Relaxed crystal structures

Li2SrTa2O7 (I4/mmm), relaxed in r2SCAN:
{"group": "I4/mmm", "cell": {"a": 3.948, "c": 18.17}, "sites": [["Li", "4d", 0, 0.5, 0.25], ["Sr", "2a", 0, 0, 0], ["Ta", "4e", 0, 0, 0.3846], ["O", "2b", 0, 0, 0.5], ["O", "4e", 0, 0, 0.2816], ["O", "8g", 0, 0.5, 0.1047]]}
